Relaxed structures from a DFT study of S on N's site in Si3N4 (P63/m)

They can include metastable forms, forms that only their symmetry keeps from distorting, and reference structures, such as a clean host or a free molecule. Many lattices were held, and may come from another functional. Learned potentials proposed many of the starting structures, and made any amorphous part.

A supercell with the defect (47 N, 1 S and 36 Si atoms, charge +1), relaxed in HSE06:
84
Lattice="3.8027 -6.5865 -5.8122 3.8027 6.5865 -5.8122 7.6055 0 5.8122" pbc="T T T"
N 6.205 -1.983 -9.44
N 9.891 -0.138 -9.419
N 6.594 2.161 -9.437
Si 5.384 -1.535 -7.988
Si 10.017 -1.158 -8.005
Si 7.389 2.67 -7.984
N 10.016 -0.218 -6.558
Si 5.129 1.107 -6.553
Si 9.852 1.5 -6.554
N 6.584 2.048 -6.564
Si 7.82 -2.655 -6.537
N 6.233 -1.965 -6.536
N 5.179 -4.574 -5.082
Si 3.579 -3.904 -5.081
N 3.802 -2.196 -5.07
N 8.627 -2.157 -5.09
N 11.408 -2.195 -5.096
Si 5.393 -1.535 -5.081
Si 12.996 -1.53 -5.091
Si 10.038 -1.153 -5.091
N 5.175 0.186 -5.082
N 12.831 0.194 -5.091
N 9.013 1.865 -5.083
Si 7.38 2.307 -5.086
N 4.713 4.436 -5.083
S 7.605 4.391 -5.094
Si 5.913 5.629 -5.085
Si 6.005 -4.993 -3.617
N 7.607 -4.369 -3.635
N 10.391 -4.383 -3.628
Si 7.83 -2.653 -3.635
N 6.239 -1.957 -3.625
N 2.378 -0.204 -3.625
N 10.022 -0.221 -3.628
Si 5.125 1.111 -3.617
Si 12.801 1.132 -3.636
Si 9.853 1.49 -3.615
N 6.583 2.049 -3.607
N 3.783 2.186 -3.634
N 11.427 2.184 -3.634
Si 3.969 3.896 -3.614
N 5.196 -4.556 -2.152
Si 11.19 -3.895 -2.176
N 3.803 -2.195 -2.163
N 8.665 -2.195 -2.193
N 11.408 -2.195 -2.153
Si 5.401 -1.523 -2.171
Si 10.045 -1.156 -2.176
Si 2.421 -1.147 -2.171
N 5.151 0.191 -2.152
N 12.78 0.18 -2.193
N 8.991 1.975 -2.191
Si 7.403 2.668 -2.193
N 4.819 4.4 -2.191
N 7.605 4.391 -2.222
Si 9.199 5.077 -2.193
N 6.342 -1.909 -0.751
N 2.284 -0.139 -0.751
Si 9.002 -5.445 -0.725
N 7.625 -4.4 -0.726
N 10.393 -4.416 -0.724
Si 7.885 -2.698 -0.741
N 9.993 -0.206 -0.724
Si 5.184 1.196 -0.742
Si 9.798 1.514 -0.725
Si 2.197 1.592 -0.741
N 3.801 2.217 -0.726
N 6.59 2.197 -0.746
N 11.391 2.183 -0.726
Si 11.583 3.892 -0.742
N 10.013 4.608 -0.746
N 8.659 -2.198 0.73
Si 5.72 -1.348 0.727
Si 10.04 -1.148 0.731
N 5.288 0.286 0.729
N 8.963 1.964 0.722
Si 7.388 2.683 0.721
Si 7.884 -2.703 2.195
N 6.342 -1.911 2.205
Si 5.192 1.202 2.197
Si 9.791 1.522 2.177
N 5.203 0.213 3.621
N 8.977 2.016 3.619
N 8.667 -2.22 3.661

A supercell with the defect (47 N, 1 S and 36 Si atoms, charge +1), relaxed in PBEsol:
84
Lattice="3.8027 -6.5865 -5.8122 3.8027 6.5865 -5.8122 7.6055 0 5.8122" pbc="T T T"
N 6.216 -1.993 -9.439
N 9.893 -0.124 -9.415
N 6.581 2.155 -9.437
Si 5.391 -1.55 -7.987
Si 10.027 -1.145 -8.004
Si 7.372 2.673 -7.984
N 10.019 -0.204 -6.556
Si 5.118 1.093 -6.555
Si 9.845 1.515 -6.555
N 6.572 2.042 -6.567
Si 7.838 -2.657 -6.537
N 6.244 -1.975 -6.536
N 5.171 -4.562 -5.084
Si 3.563 -3.903 -5.081
N 3.802 -2.196 -5.07
N 8.642 -2.155 -5.091
N 11.408 -2.195 -5.093
Si 5.401 -1.549 -5.081
Si 13.003 -1.545 -5.09
Si 10.047 -1.139 -5.09
N 5.169 0.173 -5.084
N 12.826 0.18 -5.092
N 9.005 1.881 -5.083
Si 7.364 2.308 -5.085
N 4.731 4.435 -5.082
S 7.605 4.391 -5.094
Si 5.922 5.642 -5.085
Si 5.999 -4.975 -3.617
N 7.607 -4.368 -3.636
N 10.378 -4.387 -3.627
Si 7.847 -2.655 -3.636
N 6.251 -1.965 -3.625
N 2.379 -0.19 -3.624
N 10.026 -0.207 -3.627
Si 5.113 1.096 -3.617
Si 12.791 1.118 -3.637
Si 9.847 1.507 -3.614
N 6.569 2.043 -3.603
N 3.783 2.185 -3.636
N 11.428 2.183 -3.636
Si 3.986 3.893 -3.614
N 5.189 -4.537 -2.151
Si 11.173 -3.894 -2.175
N 3.802 -2.195 -2.166
N 8.682 -2.195 -2.195
Si 5.407 -1.539 -2.171
Si 2.432 -1.134 -2.171
Si 10.055 -1.142 -2.175
N 5.138 0.176 -2.152
N 12.772 0.165 -2.195
N 8.983 1.991 -2.192
Si 7.387 2.671 -2.192
N 4.837 4.399 -2.191
N 7.605 4.391 -2.22
Si 9.204 5.061 -2.192
N 11.408 -2.195 -2.149
N 6.354 -1.917 -0.754
N 2.285 -0.125 -0.754
Si 8.991 -5.459 -0.726
N 7.625 -4.4 -0.726
N 10.379 -4.421 -0.724
Si 7.902 -2.701 -0.742
N 9.995 -0.191 -0.723
Si 5.174 1.182 -0.743
Si 9.791 1.53 -0.726
Si 2.191 1.609 -0.742
N 3.802 2.217 -0.726
N 6.576 2.193 -0.745
N 11.391 2.184 -0.726
Si 11.6 3.89 -0.742
N 10.023 4.598 -0.744
N 8.674 -2.196 0.729
Si 5.727 -1.364 0.727
Si 10.049 -1.134 0.732
N 5.278 0.272 0.729
N 8.954 1.976 0.721
Si 7.372 2.684 0.722
Si 7.902 -2.707 2.195
N 6.354 -1.92 2.209
Si 5.181 1.188 2.198
Si 9.784 1.537 2.176
N 5.193 0.198 3.62
N 8.968 2.031 3.617
N 8.687 -2.224 3.661

A supercell with the defect (47 N, 1 S and 36 Si atoms, charge +1), relaxed in RPBE:
84
Lattice="3.8027 -6.5865 -5.8122 3.8027 6.5865 -5.8122 7.6055 0 5.8122" pbc="T T T"
N 6.216 -1.988 -9.439
N 9.888 -0.126 -9.415
N 6.587 2.151 -9.437
Si 5.391 -1.547 -7.987
Si 10.024 -1.147 -8.004
Si 7.375 2.671 -7.984
N 10.015 -0.206 -6.556
Si 5.121 1.095 -6.555
Si 9.846 1.513 -6.555
N 6.577 2.038 -6.567
Si 7.834 -2.655 -6.538
N 6.245 -1.968 -6.536
N 5.172 -4.565 -5.084
Si 3.567 -3.904 -5.081
N 3.802 -2.196 -5.069
N 8.637 -2.152 -5.091
N 11.408 -2.195 -5.094
Si 5.4 -1.546 -5.081
Si 13.003 -1.541 -5.09
Si 10.044 -1.141 -5.09
N 5.171 0.175 -5.084
N 12.831 0.182 -5.092
N 9.007 1.88 -5.083
Si 7.367 2.308 -5.085
N 4.729 4.435 -5.082
S 7.605 4.391 -5.094
Si 5.92 5.64 -5.085
Si 5.999 -4.979 -3.617
N 7.607 -4.368 -3.636
N 10.382 -4.39 -3.627
Si 7.844 -2.653 -3.636
N 6.251 -1.959 -3.624
N 2.373 -0.193 -3.624
N 10.021 -0.209 -3.627
Si 5.115 1.098 -3.618
Si 12.794 1.12 -3.637
Si 9.847 1.504 -3.614
N 6.574 2.04 -3.603
N 3.783 2.185 -3.636
N 11.428 2.183 -3.636
Si 3.984 3.894 -3.614
N 5.19 -4.54 -2.152
Si 11.176 -3.896 -2.175
N 3.802 -2.195 -2.165
N 8.678 -2.193 -2.195
Si 5.407 -1.535 -2.171
Si 2.428 -1.136 -2.171
Si 10.052 -1.144 -2.175
N 5.141 0.178 -2.152
N 12.775 0.168 -2.195
N 8.984 1.987 -2.192
Si 7.39 2.669 -2.192
N 4.833 4.401 -2.191
N 7.605 4.391 -2.22
Si 9.204 5.065 -2.192
N 11.408 -2.195 -2.15
N 6.354 -1.911 -0.754
N 2.28 -0.128 -0.754
Si 8.994 -5.457 -0.726
N 7.625 -4.4 -0.726
N 10.385 -4.425 -0.724
Si 7.899 -2.7 -0.742
N 9.989 -0.194 -0.723
Si 5.176 1.184 -0.743
Si 9.791 1.527 -0.726
Si 2.191 1.605 -0.742
N 3.801 2.217 -0.726
N 6.58 2.19 -0.745
N 11.391 2.184 -0.725
Si 11.598 3.891 -0.742
N 10.024 4.603 -0.744
N 8.671 -2.196 0.729
Si 5.726 -1.361 0.727
Si 10.046 -1.136 0.732
N 5.278 0.274 0.729
N 8.953 1.971 0.721
Si 7.375 2.683 0.722
Si 7.899 -2.705 2.195
N 6.354 -1.915 2.209
Si 5.183 1.189 2.198
Si 9.784 1.534 2.176
N 5.197 0.2 3.62
N 8.969 2.026 3.617
N 8.683 -2.223 3.661
